Relaxed point defects in SnGe9 (P2/c)

Each is one defect in a periodic cell, named by the atoms that it adds and removes. Nearby atoms may have rearranged, and its site needn't be the most stable one. Unless it was free, the lattice is the bulk crystal's, which may come from another functional.

One Sn vacancy (Ge54Sn5, charge +2), relaxed in r2SCAN+rVV10:
59
Lattice="0.0063 5.7476 -9.077 -9.0859 5.7476 -0.0096 9.0797 5.7476 9.0866" pbc="T T T"
Ge -6.355 9.422 -7.758
Ge -4.603 7.912 -6.795
Ge -7.403 10.945 -6.1
Ge -2.79 9.339 -5.92
Ge -5.494 12.215 -5.07
Ge -1.009 8.03 -4.825
Ge -8.147 9.359 -4.25
Ge -3.668 5.053 -4.094
Ge 0.998 9.226 -4.137
Ge -3.685 10.796 -4.1
Ge -1.892 6.455 -3.181
Ge 2.817 7.88 -3.189
Ge -6.346 7.972 -3.232
Ge -1.939 12.328 -3.233
Ge -4.549 9.367 -2.281
Ge 4.556 9.397 -2.269
Sn -0.028 10.815 -2.27
Sn 0.061 5 -2.228
Ge -2.768 7.904 -1.369
Ge -7.171 6.528 -1.34
Ge 1.937 6.544 -1.32
Ge 1.947 12.311 -1.347
Ge -2.785 13.666 -1.341
Ge -5.421 5.04 -0.496
Ge 3.642 5.031 -0.448
Ge -0.957 9.25 -0.419
Ge 3.67 10.775 -0.428
Ge -0.955 15.055 -0.403
Ge -0.914 3.381 -0.326
Ge -3.627 6.416 0.421
Ge 0.972 7.965 0.412
Ge -3.652 12.191 0.441
Ge 0.96 13.733 0.393
Ge 5.457 12.246 0.483
Ge 1.004 2.054 0.551
Ge -1.886 4.922 1.302
Ge -1.91 10.703 1.309
Ge 2.795 3.542 1.383
Ge 2.771 9.354 1.363
Ge 7.225 10.752 1.4
Ge -4.488 7.865 2.249
Ge 4.548 7.886 2.249
Sn 0.023 6.395 2.266
Sn -0.001 12.185 2.254
Ge 1.954 4.943 3.215
Ge -2.74 9.345 3.173
Ge 6.326 9.367 3.225
Ge 1.899 10.701 3.214
Ge 3.683 6.443 4.098
Ge -0.942 7.966 4.101
Ge 8.12 7.981 4.13
Ge 3.616 12.204 4.105
Ge 5.47 5.041 4.975
Ge 0.978 9.249 4.951
Ge 7.183 6.544 5.878
Ge 2.801 7.892 5.873
Ge 4.557 9.363 6.801
Sn 0.005 10.805 6.786
Ge 6.317 7.896 7.726

One Sn vacancy (Ge54Sn5, charge -2), loosely relaxed in r2SCAN+rVV10:
59
Lattice="0.0063 5.7476 -9.077 -9.0859 5.7476 -0.0096 9.0797 5.7476 9.0866" pbc="T T T"
Ge -6.375 9.456 -7.616
Ge -4.58 7.911 -6.795
Ge -7.579 11.042 -6.021
Ge -2.668 9.217 -5.89
Ge -0.641 7.674 -5.487
Ge -5.486 12.093 -5.079
Ge 0.98 9.166 -4.227
Ge -8.064 9.321 -4.219
Ge -3.616 5.048 -4.117
Ge -3.635 10.747 -4.144
Ge -1.796 6.537 -3.405
Ge 2.84 7.88 -3.245
Ge -1.926 12.278 -3.209
Ge -6.382 7.897 -3.12
Sn 0.033 10.774 -2.353
Sn 0.005 5.007 -2.281
Ge -4.538 9.34 -2.299
Ge 4.555 9.369 -2.26
Ge -2.717 7.872 -1.475
Ge 1.925 6.533 -1.372
Ge 1.925 12.286 -1.329
Ge -2.764 13.658 -1.327
Ge -7.281 6.579 -1.148
Ge 3.616 4.996 -0.454
Ge -0.941 9.256 -0.458
Ge -0.957 3.463 -0.352
Ge -5.491 5.065 -0.422
Ge 3.687 10.814 -0.428
Ge -1.026 15.091 -0.279
Ge -3.65 6.466 0.38
Ge 0.981 7.957 0.403
Ge -3.673 12.169 0.437
Ge 0.971 13.79 0.399
Ge 5.504 12.163 0.541
Ge 0.688 2.019 0.868
Ge -1.983 4.93 1.312
Ge -1.897 10.693 1.303
Ge 2.683 3.515 1.35
Ge 2.79 9.348 1.357
Ge 7.571 11.075 1.538
Ge -4.556 7.868 2.243
Sn -0.011 6.379 2.255
Ge 4.604 7.909 2.266
Sn 0.004 12.215 2.267
Ge 6.391 9.445 3.102
Ge 1.967 4.952 3.211
Ge -2.784 9.348 3.167
Ge 1.911 10.705 3.223
Ge 3.677 6.485 4.088
Ge -0.974 7.962 4.11
Ge 3.638 12.202 4.15
Ge 8.12 8.027 4.15
Ge 5.456 5.064 4.996
Ge 0.94 9.273 4.97
Ge 7.168 6.575 5.908
Ge 2.776 7.915 5.895
Ge 4.527 9.407 6.827
Sn -0.03 10.806 6.867
Ge 6.256 7.915 7.782

One Sn vacancy (Ge54Sn5, charge -4), loosely relaxed in r2SCAN+rVV10:
59
Lattice="0.0063 5.7476 -9.077 -9.0859 5.7476 -0.0096 9.0797 5.7476 9.0866" pbc="T T T"
Ge -6.381 9.473 -7.638
Ge -4.581 7.919 -6.807
Ge -7.604 11.068 -6.086
Ge -2.656 9.205 -5.861
Ge -0.721 7.525 -5.503
Ge -5.517 12.12 -5.084
Ge 0.898 9.128 -4.26
Ge -8.084 9.383 -4.24
Ge -3.643 10.761 -4.163
Ge -3.625 5.048 -4.089
Ge -1.83 6.592 -3.362
Ge -6.379 7.92 -3.17
Ge 2.792 7.883 -3.248
Ge -1.93 12.293 -3.21
Sn 0.024 10.755 -2.367
Sn -0.042 5.007 -2.253
Ge -4.543 9.374 -2.301
Ge 4.539 9.369 -2.265
Ge 1.907 6.536 -1.373
Ge -2.753 7.862 -1.432
Ge 1.906 12.279 -1.332
Ge -2.742 13.692 -1.326
Ge -7.218 6.652 -1.188
Ge -0.963 9.262 -0.452
Ge 3.616 5.011 -0.443
Ge -5.471 5.062 -0.449
Ge 3.69 10.817 -0.424
Ge -0.872 3.409 -0.327
Ge -1.005 15.147 -0.273
Ge -3.623 6.442 0.416
Ge 0.968 7.96 0.401
Ge -3.668 12.198 0.428
Ge 0.963 13.789 0.397
Ge 5.518 12.175 0.547
Ge 0.775 1.876 0.908
Ge 2.698 3.509 1.316
Ge -1.938 4.882 1.322
Ge 2.778 9.35 1.349
Ge -1.906 10.704 1.306
Ge 7.565 11.073 1.597
Ge -4.548 7.866 2.246
Sn 0.004 6.378 2.259
Ge 4.594 7.912 2.271
Sn -0.006 12.224 2.271
Ge 6.375 9.463 3.123
Ge 1.96 4.906 3.198
Ge -2.776 9.349 3.168
Ge 1.907 10.709 3.218
Ge 3.665 6.471 4.077
Ge -0.957 7.967 4.113
Ge 3.639 12.215 4.131
Ge 8.112 8.033 4.156
Ge 5.457 5.062 4.999
Ge 0.957 9.28 4.976
Ge 7.182 6.569 5.904
Ge 2.788 7.9 5.898
Ge 4.549 9.394 6.832
Sn 0.023 10.838 6.863
Ge 6.301 7.902 7.791

One Sn vacancy (Ge54Sn5, charge -1, atomic moments summing to 0.6 μB), loosely relaxed in r2SCAN+rVV10:
59
Lattice="0.0063 5.7476 -9.077 -9.0859 5.7476 -0.0096 9.0797 5.7476 9.0866" pbc="T T T"
Ge -6.349 9.388 -7.687
Ge -4.562 7.896 -6.785
Ge -7.527 10.903 -6.068
Ge -2.705 9.276 -5.907
Ge -0.701 7.771 -5.478
Ge -5.514 12.146 -5.091
Ge 0.968 9.196 -4.225
Ge -8.105 9.299 -4.201
Ge -3.618 5.047 -4.11
Ge -3.665 10.766 -4.14
Ge -1.797 6.539 -3.414
Ge 2.809 7.892 -3.238
Ge -1.94 12.3 -3.217
Ge -6.377 7.901 -3.123
Sn 0.005 5.024 -2.28
Ge -4.546 9.351 -2.301
Ge 4.557 9.369 -2.266
Sn 0.014 10.78 -2.343
Ge -2.72 7.885 -1.488
Ge 1.923 6.543 -1.365
Ge 1.943 12.278 -1.338
Ge -2.771 13.656 -1.321
Ge -7.281 6.584 -1.137
Ge 3.623 5.015 -0.464
Ge -0.947 9.255 -0.457
Ge -5.48 5.068 -0.434
Ge 3.705 10.794 -0.422
Ge -0.954 3.481 -0.343
Ge -0.992 15.071 -0.302
Ge -3.653 6.481 0.368
Ge 0.977 7.963 0.402
Ge -3.667 12.171 0.441
Ge 0.972 13.742 0.386
Ge 5.541 12.166 0.549
Ge 0.74 2.09 0.871
Ge -1.98 4.961 1.302
Ge -1.902 10.685 1.303
Ge 2.713 3.561 1.36
Ge 2.787 9.346 1.358
Ge 7.545 10.942 1.573
Ge -4.55 7.885 2.233
Sn -0.009 6.395 2.26
Ge 4.581 7.89 2.263
Sn 0.003 12.194 2.266
Ge 6.362 9.391 3.148
Ge 1.966 4.973 3.22
Ge -2.777 9.35 3.175
Ge 1.913 10.699 3.225
Ge 3.68 6.483 4.102
Ge -0.966 7.974 4.115
Ge 3.634 12.196 4.15
Ge 8.108 7.984 4.153
Ge 5.457 5.059 4.997
Ge 0.95 9.278 4.977
Ge 7.167 6.562 5.919
Ge 2.786 7.918 5.897
Ge 4.538 9.404 6.832
Sn -0.018 10.812 6.869
Ge 6.276 7.914 7.786

One Sn vacancy (Ge54Sn5, charge -3, atomic moments summing to 0.6 μB), loosely relaxed in r2SCAN+rVV10:
59
Lattice="0.0063 5.7476 -9.077 -9.0859 5.7476 -0.0096 9.0797 5.7476 9.0866" pbc="T T T"
Ge -6.373 9.464 -7.62
Ge -4.577 7.916 -6.807
Ge -7.578 11.059 -6.059
Ge -2.67 9.218 -5.875
Ge -0.7 7.598 -5.507
Ge -5.497 12.107 -5.078
Ge 0.929 9.14 -4.247
Ge -8.076 9.355 -4.233
Ge -3.639 10.756 -4.154
Ge -3.625 5.042 -4.101
Ge -1.817 6.558 -3.386
Ge -6.379 7.911 -3.152
Ge 2.812 7.884 -3.25
Ge -1.928 12.284 -3.207
Sn 0.031 10.763 -2.363
Sn -0.02 5.007 -2.268
Ge -4.54 9.358 -2.303
Ge 4.545 9.368 -2.262
Ge -2.735 7.865 -1.456
Ge 1.918 6.535 -1.375
Ge 1.91 12.282 -1.327
Ge -2.749 13.68 -1.326
Ge -7.24 6.616 -1.174
Ge 3.624 5.008 -0.453
Ge -0.951 9.259 -0.457
Ge -5.48 5.057 -0.433
Ge 3.683 10.814 -0.427
Ge -0.912 3.436 -0.336
Ge -1.011 15.124 -0.269
Ge -3.638 6.454 0.396
Ge 0.975 7.956 0.402
Ge -3.667 12.189 0.431
Ge 0.972 13.795 0.401
Ge 5.503 12.165 0.542
Ge 0.758 1.966 0.879
Ge 2.707 3.523 1.332
Ge -1.965 4.905 1.316
Ge -1.899 10.701 1.304
Ge 2.781 9.35 1.356
Ge 7.544 11.067 1.578
Ge -4.548 7.867 2.248
Sn -0.004 6.374 2.256
Ge 4.589 7.902 2.274
Sn 0 12.225 2.268
Ge 6.369 9.446 3.112
Ge 1.961 4.922 3.209
Ge -2.774 9.348 3.167
Ge 1.908 10.71 3.224
Ge 3.665 6.471 4.089
Ge -0.963 7.961 4.113
Ge 3.643 12.211 4.135
Ge 8.112 8.032 4.153
Ge 5.458 5.06 4.998
Ge 0.947 9.277 4.975
Ge 7.178 6.573 5.907
Ge 2.78 7.905 5.901
Ge 4.54 9.397 6.832
Sn 0 10.824 6.872
Ge 6.281 7.904 7.79

One Ge vacancy (Ge53Sn6, charge +2), relaxed in r2SCAN+rVV10:
59
Lattice="0.0063 5.7476 -9.077 -9.0859 5.7476 -0.0096 9.0797 5.7476 9.0866" pbc="T T T"
Ge -6.321 9.355 -7.733
Sn -0.021 6.413 -6.812
Ge -4.551 7.889 -6.813
Ge -2.779 9.368 -5.911
Ge -7.157 10.739 -5.878
Ge -0.97 7.999 -4.972
Ge -5.443 12.27 -5.033
Ge -3.647 10.859 -4.166
Ge -3.664 5.052 -4.101
Ge -8.132 9.28 -4.124
Ge 0.962 9.257 -4.118
Ge -1.934 6.547 -3.237
Ge -6.332 7.9 -3.216
Ge 2.792 7.925 -3.19
Ge -1.92 12.296 -3.203
Sn -0.01 5.099 -2.281
Ge -4.578 9.405 -2.325
Sn 0.009 10.827 -2.278
Ge 4.543 9.385 -2.242
Ge -7.212 6.558 -1.354
Ge -2.809 7.957 -1.396
Ge -2.79 13.644 -1.357
Ge 1.943 6.499 -1.318
Ge 1.91 12.291 -1.287
Ge -5.485 5.064 -0.485
Ge -0.977 3.557 -0.422
Ge 3.673 4.988 -0.431
Ge -0.944 9.223 -0.449
Ge 3.648 10.797 -0.427
Ge -0.989 15.01 -0.404
Ge 0.953 2.22 0.424
Ge -3.722 6.496 0.361
Ge 0.995 7.965 0.401
Ge -3.667 12.195 0.438
Ge 0.939 13.738 0.426
Ge 5.425 12.207 0.474
Ge -1.926 10.675 1.25
Ge -1.986 5.008 1.308
Ge 7.14 10.689 1.337
Ge 2.908 3.402 1.377
Ge 2.791 9.333 1.352
Sn 0.042 6.358 2.217
Ge 4.532 7.843 2.288
Sn -0.004 12.153 2.305
Ge 1.975 4.834 3.171
Ge 6.283 9.34 3.193
Ge 1.923 10.671 3.207
Ge -2.543 9.507 3.277
Ge 3.618 6.418 4.093
Ge -0.892 7.907 4.119
Ge 8.106 7.997 4.132
Ge 3.633 12.208 4.087
Ge 5.432 5.081 5.045
Ge 0.992 9.268 4.969
Ge 7.173 6.591 5.902
Ge 2.768 7.854 5.916
Ge 4.541 9.374 6.798
Sn -0.029 10.8 6.801
Ge 6.291 7.909 7.768

One Ge vacancy (Ge53Sn6, charge -2), relaxed in r2SCAN+rVV10:
59
Lattice="0.0063 5.7476 -9.077 -9.0859 5.7476 -0.0096 9.0797 5.7476 9.0866" pbc="T T T"
Ge -6.347 9.328 -7.759
Ge -4.582 7.875 -6.8
Sn -0.041 6.554 -6.633
Ge -7.176 10.733 -5.861
Ge -2.872 9.361 -5.827
Ge -5.507 12.315 -4.891
Ge -0.973 8.214 -4.735
Ge -3.674 5.034 -4.085
Ge -8.127 9.294 -4.106
Ge -3.704 10.868 -4.017
Ge -1.966 6.552 -3.226
Ge -6.327 7.903 -3.153
Ge 2.59 8.134 -3.156
Ge -1.7 12.1 -3.213
Sn 0.392 10.148 -3.101
Ge 4.619 9.323 -2.323
Sn -0.004 5.122 -2.239
Ge -4.563 9.373 -2.202
Ge 1.817 12.073 -1.525
Ge -2.692 13.55 -1.421
Ge -7.201 6.58 -1.271
Ge 1.984 6.572 -1.332
Ge -2.774 7.889 -1.327
Ge -0.831 9.285 -0.701
Ge 3.691 10.79 -0.512
Ge -0.979 3.564 -0.373
Ge -5.443 5.076 -0.422
Ge -0.958 14.997 -0.392
Ge 3.602 5.023 -0.336
Ge 0.98 13.624 0.298
Ge 0.962 7.976 0.38
Ge -3.619 12.17 0.411
Ge 0.929 2.267 0.508
Ge -3.666 6.486 0.511
Ge 5.431 12.205 0.459
Ge -1.832 10.657 1.161
Ge 2.799 9.348 1.301
Ge -1.948 4.966 1.402
Ge 7.189 10.743 1.381
Ge 2.683 3.656 1.55
Ge 4.565 7.865 2.225
Sn 0.006 12.164 2.232
Sn 0.014 6.467 2.279
Ge -4.579 7.915 2.325
Ge -2.736 9.382 3.113
Ge 6.297 9.354 3.193
Ge 1.913 10.672 3.191
Ge 1.785 4.996 3.51
Ge 3.644 6.495 4.077
Ge -1.001 7.973 4.135
Ge 8.132 7.986 4.114
Ge 3.609 12.191 4.115
Ge 5.455 5.083 4.936
Ge 0.962 9.254 4.956
Ge 7.171 6.575 5.874
Ge 2.787 7.892 5.922
Ge 4.52 9.392 6.843
Sn -0.008 10.82 6.818
Ge 6.306 7.923 7.75

One Ge vacancy (Ge53Sn6, charge -4), loosely relaxed in r2SCAN+rVV10:
59
Lattice="0.0063 5.7476 -9.077 -9.0859 5.7476 -0.0096 9.0797 5.7476 9.0866" pbc="T T T"
Ge -6.331 9.348 -7.722
Ge -4.537 7.89 -6.799
Sn -0.049 6.541 -6.66
Ge -7.164 10.76 -5.867
Ge -2.735 9.319 -5.838
Ge -5.488 12.298 -4.886
Ge -0.732 8.272 -4.734
Ge -3.631 5.06 -4.088
Ge -8.12 9.311 -4.119
Ge -3.655 10.841 -4.103
Ge 2.457 8.24 -3.35
Ge -1.898 6.618 -3.282
Ge -6.308 7.913 -3.178
Ge -1.786 12.172 -3.161
Sn 0.253 10.41 -2.782
Ge 4.5 9.336 -2.326
Ge -4.527 9.397 -2.26
Sn 0.003 5.136 -2.247
Ge 1.979 6.659 -1.421
Ge -2.761 7.884 -1.353
Ge 1.795 12.199 -1.412
Ge -2.773 13.616 -1.402
Ge -7.171 6.563 -1.305
Ge -0.895 9.316 -0.565
Ge 3.638 10.81 -0.498
Ge -0.945 3.539 -0.397
Ge -5.424 5.046 -0.438
Ge 3.587 5.05 -0.442
Ge -0.983 15.008 -0.405
Ge 0.933 7.938 0.411
Ge -3.659 12.188 0.419
Ge 0.973 13.698 0.369
Ge 0.979 2.242 0.477
Ge -3.627 6.461 0.471
Ge 5.417 12.201 0.456
Ge -1.91 10.652 1.25
Ge 2.771 9.339 1.309
Ge -1.897 4.951 1.377
Ge 7.187 10.738 1.357
Ge 2.739 3.687 1.462
Sn -0.021 12.165 2.243
Sn 0.131 6.331 2.334
Ge 4.513 7.839 2.273
Ge -4.579 7.869 2.275
Ge -2.76 9.334 3.162
Ge 6.28 9.35 3.18
Ge 1.906 10.675 3.195
Ge 1.781 4.64 3.621
Ge 3.568 6.381 4.058
Ge -0.976 7.911 4.113
Ge 8.124 7.996 4.12
Ge 3.627 12.193 4.098
Ge 0.963 9.228 4.949
Ge 5.435 5.061 4.97
Ge 7.169 6.562 5.866
Ge 2.787 7.845 5.898
Ge 4.532 9.377 6.809
Sn 0.004 10.809 6.806
Ge 6.315 7.911 7.745

One Ge vacancy (Ge53Sn6, charge -1, atomic moments summing to 0.6 μB), relaxed in r2SCAN+rVV10:
59
Lattice="0.0063 5.7476 -9.077 -9.0859 5.7476 -0.0096 9.0797 5.7476 9.0866" pbc="T T T"
Ge -6.345 9.332 -7.767
Ge -4.589 7.866 -6.8
Sn -0.038 6.549 -6.644
Ge -7.183 10.714 -5.872
Ge -2.871 9.359 -5.835
Ge -5.509 12.304 -4.927
Ge -0.972 8.199 -4.742
Ge -3.68 5.031 -4.089
Ge -8.13 9.293 -4.109
Ge -3.71 10.844 -4.02
Ge -1.978 6.557 -3.236
Ge -6.334 7.902 -3.16
Ge -1.737 12.13 -3.228
Ge 2.659 8.104 -3.148
Sn 0.388 10.144 -3.099
Sn -0.02 5.12 -2.254
Ge 4.637 9.372 -2.305
Ge -4.578 9.37 -2.205
Ge 1.813 12.09 -1.515
Ge -2.696 13.557 -1.407
Ge -7.196 6.582 -1.275
Ge 1.948 6.581 -1.327
Ge -2.778 7.894 -1.338
Ge -0.842 9.286 -0.684
Ge 3.677 10.802 -0.492
Ge -0.977 3.567 -0.378
Ge 3.602 5.041 -0.35
Ge -5.442 5.077 -0.43
Ge -0.958 15.011 -0.393
Ge 0.965 13.62 0.306
Ge 0.963 7.989 0.391
Ge -3.621 12.174 0.421
Ge 0.925 2.262 0.497
Ge -3.659 6.483 0.499
Ge 5.441 12.218 0.462
Ge -1.833 10.664 1.172
Ge 2.805 9.349 1.318
Ge -1.951 4.959 1.394
Ge 7.181 10.728 1.382
Ge 2.682 3.647 1.536
Ge 4.561 7.859 2.237
Sn 0.005 12.166 2.245
Sn 0.016 6.444 2.282
Ge -4.574 7.911 2.306
Ge -2.738 9.368 3.121
Ge 6.292 9.35 3.2
Ge 1.912 10.67 3.197
Ge 1.808 4.976 3.512
Ge 3.648 6.491 4.091
Ge -0.971 7.973 4.128
Ge 8.129 7.988 4.118
Ge 3.607 12.192 4.116
Ge 5.474 5.09 4.938
Ge 0.974 9.258 4.969
Ge 7.181 6.581 5.881
Ge 2.793 7.892 5.932
Ge 4.525 9.394 6.844
Sn -0.003 10.825 6.82
Ge 6.307 7.926 7.748

One Ge vacancy (Ge53Sn6, charge -3, atomic moments summing to 0.6 μB), relaxed in r2SCAN+rVV10:
59
Lattice="0.0063 5.7476 -9.077 -9.0859 5.7476 -0.0096 9.0797 5.7476 9.0866" pbc="T T T"
Ge -6.349 9.334 -7.739
Ge -4.57 7.884 -6.799
Sn -0.041 6.548 -6.639
Ge -7.168 10.744 -5.855
Ge -2.83 9.35 -5.836
Ge -5.491 12.3 -4.885
Ge -0.93 8.206 -4.737
Ge -3.669 5.036 -4.082
Ge -8.128 9.301 -4.108
Ge -3.668 10.863 -4.045
Ge -1.961 6.564 -3.229
Ge -6.321 7.909 -3.158
Ge 2.568 8.159 -3.215
Ge -1.701 12.108 -3.17
Sn 0.378 10.167 -3.059
Ge 4.579 9.332 -2.306
Sn -0.002 5.13 -2.24
Ge -4.546 9.384 -2.231
Ge 1.774 12.099 -1.498
Ge 1.98 6.608 -1.358
Ge -2.715 13.575 -1.416
Ge -7.191 6.573 -1.281
Ge -2.772 7.892 -1.326
Ge -0.859 9.326 -0.671
Ge 3.659 10.809 -0.506
Ge -0.965 3.557 -0.38
Ge 3.603 5.04 -0.385
Ge -5.44 5.062 -0.42
Ge -0.966 15 -0.392
Ge 0.983 13.651 0.316
Ge 0.938 7.977 0.385
Ge -3.632 12.185 0.417
Ge 0.95 2.258 0.5
Ge -3.652 6.473 0.498
Ge 5.422 12.207 0.459
Ge -1.868 10.651 1.197
Ge 2.782 9.352 1.302
Ge -1.922 4.965 1.396
Ge 7.19 10.751 1.369
Ge 2.721 3.665 1.498
Ge 4.546 7.87 2.241
Sn -0.011 12.17 2.231
Sn 0.063 6.431 2.299
Ge -4.575 7.893 2.312
Ge -2.743 9.36 3.142
Ge 6.293 9.361 3.186
Ge 1.904 10.679 3.192
Ge 1.815 4.888 3.514
Ge 3.63 6.471 4.07
Ge -0.993 7.944 4.141
Ge 8.126 7.993 4.116
Ge 3.612 12.194 4.11
Ge 5.446 5.074 4.957
Ge 0.962 9.246 4.953
Ge 7.17 6.572 5.873
Ge 2.777 7.87 5.921
Ge 4.512 9.381 6.835
Sn -0.004 10.815 6.816
Ge 6.308 7.922 7.75

One interstitial Sn atom (Ge54Sn7, charge +2), loosely relaxed in r2SCAN+rVV10:
61
Lattice="0.0063 5.7476 -9.077 -9.0859 5.7476 -0.0096 9.0797 5.7476 9.0866" pbc="T T T"
Ge -6.293 9.377 -7.765
Sn 0.03 6.404 -6.864
Ge -4.566 7.866 -6.86
Ge -2.822 9.353 -5.965
Ge -7.144 10.7 -5.907
Ge -1.058 7.927 -5.068
Ge -5.413 12.18 -5.031
Sn 1.033 9.44 -4.352
Ge -3.706 4.972 -4.151
Ge -8.066 9.229 -4.203
Ge -3.601 10.813 -4.165
Ge -1.972 6.463 -3.257
Ge -1.95 12.369 -3.251
Ge -6.27 7.876 -3.227
Ge 2.883 7.875 -3.189
Ge -4.492 9.379 -2.391
Sn 0.032 4.946 -2.309
Ge 0.051 7.905 -2.268
Ge 4.566 9.437 -2.252
Sn -0.018 10.991 -2.242
Ge -7.143 6.573 -1.355
Ge -2.779 7.903 -1.352
Ge -2.77 13.693 -1.379
Ge 2.019 6.471 -1.286
Ge 1.955 12.381 -1.317
Ge -5.425 5.067 -0.479
Ge -5.275 10.722 -0.506
Ge 3.649 10.841 -0.461
Ge -0.951 15.047 -0.461
Ge -0.968 3.493 -0.416
Ge -0.997 9.394 -0.343
Ge 0.988 2.244 0.393
Ge -3.641 6.45 0.448
Ge 0.998 8.034 0.439
Ge 5.449 12.216 0.428
Ge -3.619 12.252 0.414
Ge 0.965 13.786 0.401
Ge 2.849 3.587 1.254
Ge -1.905 4.94 1.293
Ge 2.827 9.399 1.336
Ge 7.182 10.714 1.28
Ge -1.939 10.789 1.421
Sn -0.037 6.477 2.231
Ge 4.592 7.926 2.232
Ge -4.521 7.88 2.261
Sn 0.046 12.219 2.256
Ge 2.094 5.173 2.921
Ge 6.362 9.373 3.138
Ge -2.791 9.372 3.205
Ge 1.921 10.697 3.187
Ge 3.726 6.552 4.069
Ge -0.95 8.028 4.107
Ge 8.128 7.989 4.108
Ge 3.654 12.194 4.055
Ge 0.973 9.302 4.94
Ge 5.442 5.082 4.992
Ge 7.181 6.58 5.856
Ge 2.773 7.932 5.866
Ge 4.534 9.377 6.81
Sn 0.014 10.858 6.779
Ge 6.298 7.898 7.706

One interstitial Sn atom (Ge54Sn7, charge -2), loosely relaxed in r2SCAN+rVV10:
61
Lattice="0.0063 5.7476 -9.077 -9.0859 5.7476 -0.0096 9.0797 5.7476 9.0866" pbc="T T T"
Ge -6.405 9.319 -7.8
Ge -4.726 7.765 -6.997
Sn 0.231 6.625 -6.676
Ge -3.032 9.215 -6.138
Ge -7.055 10.666 -5.873
Ge -1.426 7.789 -4.976
Sn 1.586 8.666 -4.964
Ge -5.234 12.038 -4.86
Ge -0.624 9.983 -4.358
Ge -8.075 9.263 -4.168
Ge -3.281 10.681 -4.15
Ge -3.708 4.966 -4.083
Ge -6.229 7.921 -3.231
Ge -2.061 6.442 -3.096
Ge 2.971 7.78 -3.036
Ge -1.95 12.453 -2.968
Ge -4.408 9.403 -2.372
Sn 0.046 5.106 -2.329
Ge 4.519 9.446 -2.198
Sn -0.123 10.82 -2.018
Ge -7.095 6.601 -1.361
Ge -2.807 7.875 -1.265
Ge 1.892 12.282 -1.328
Ge 1.897 6.585 -1.224
Ge -2.813 13.846 -1.219
Ge -5.327 10.845 -0.615
Ge -0.905 3.52 -0.504
Ge -5.436 5.032 -0.449
Ge 3.611 10.813 -0.416
Ge -0.964 15.134 -0.372
Ge -0.978 9.17 -0.247
Ge 1.065 2.308 0.373
Ge 5.485 12.142 0.421
Ge 0.872 13.722 0.364
Ge -3.652 6.408 0.504
Ge -3.629 12.251 0.467
Ge 0.911 7.834 0.654
Ge 2.98 3.661 1.175
Ge -1.916 4.848 1.262
Ge 2.753 9.339 1.366
Ge -1.977 10.657 1.403
Ge 7.345 10.857 1.41
Ge -4.573 7.808 2.343
Ge 4.628 7.985 2.269
Sn -0.025 12.158 2.256
Sn -0.082 6.166 2.601
Ge 2.273 5.126 3.001
Ge 6.387 9.439 3.151
Ge 1.899 10.684 3.217
Ge -2.816 9.313 3.27
Ge 3.808 6.6 4.094
Ge 8.135 7.998 4.112
Ge 3.64 12.181 4.052
Ge -0.99 7.987 4.257
Ge 5.449 5.059 5.042
Ge 0.958 9.288 4.974
Ge 7.202 6.566 5.866
Ge 2.743 7.878 5.905
Ge 4.492 9.327 6.83
Sn 0.047 10.871 6.827
Ge 6.314 7.889 7.72

One interstitial Sn atom (Ge54Sn7, charge -4), loosely relaxed in r2SCAN+rVV10:
61
Lattice="0.0063 5.7476 -9.077 -9.0859 5.7476 -0.0096 9.0797 5.7476 9.0866" pbc="T T T"
Ge -6.259 9.38 -7.77
Sn 0.101 6.437 -6.893
Ge -4.493 7.89 -6.841
Ge -2.735 9.424 -5.98
Ge -7.094 10.713 -5.832
Ge -0.886 8.032 -5.081
Ge -5.386 12.307 -4.891
Ge 1.072 9.28 -4.194
Ge -3.569 5.066 -4.141
Ge -8.1 9.259 -4.119
Ge -3.574 10.854 -4.139
Ge -1.793 6.586 -3.349
Ge -1.899 12.453 -3.305
Ge -6.244 7.894 -3.222
Ge 2.725 7.867 -3.002
Sn 0.116 10.963 -2.475
Ge -4.469 9.412 -2.345
Sn 0.023 5.059 -2.233
Ge 4.516 9.405 -2.162
Ge -2.597 7.981 -1.516
Ge -7.069 6.492 -1.4
Ge 2.002 12.37 -1.351
Ge -2.795 13.637 -1.33
Ge 1.866 6.561 -1.129
Ge -5.342 4.963 -0.568
Ge -0.771 9.402 -0.601
Ge 3.717 5.044 -0.473
Ge -0.934 15.036 -0.489
Ge -0.989 3.507 -0.394
Ge 3.637 10.805 -0.37
Ge -3.4 6.389 0.191
Ge 0.98 2.234 0.26
Ge 5.475 12.206 0.447
Ge 0.987 13.758 0.409
Ge -3.607 12.221 0.459
Ge 0.886 7.958 0.632
Ge 2.87 3.501 1.22
Ge -1.803 10.761 1.178
Ge 7.232 10.692 1.295
Ge -1.661 5.046 1.366
Ge 2.784 9.351 1.407
Ge -5.345 6.945 1.545
Sn -2.442 8.381 2.011
Ge 4.575 7.844 2.311
Sn 0.045 12.193 2.276
Sn -0.025 6.659 2.833
Ge 2.062 4.9 3.107
Ge 6.361 9.349 3.16
Ge 1.918 10.667 3.277
Ge -4.608 8.911 3.468
Ge 3.815 6.324 4.125
Ge 3.685 12.203 4.06
Ge 8.136 7.967 4.175
Ge -1.775 8.823 4.48
Ge 0.826 9.034 4.759
Ge 5.64 4.954 5.14
Ge 2.826 7.865 5.766
Ge 7.25 6.591 5.982
Ge 4.547 9.321 6.682
Sn 0.126 10.755 6.674
Ge 6.302 7.954 7.747
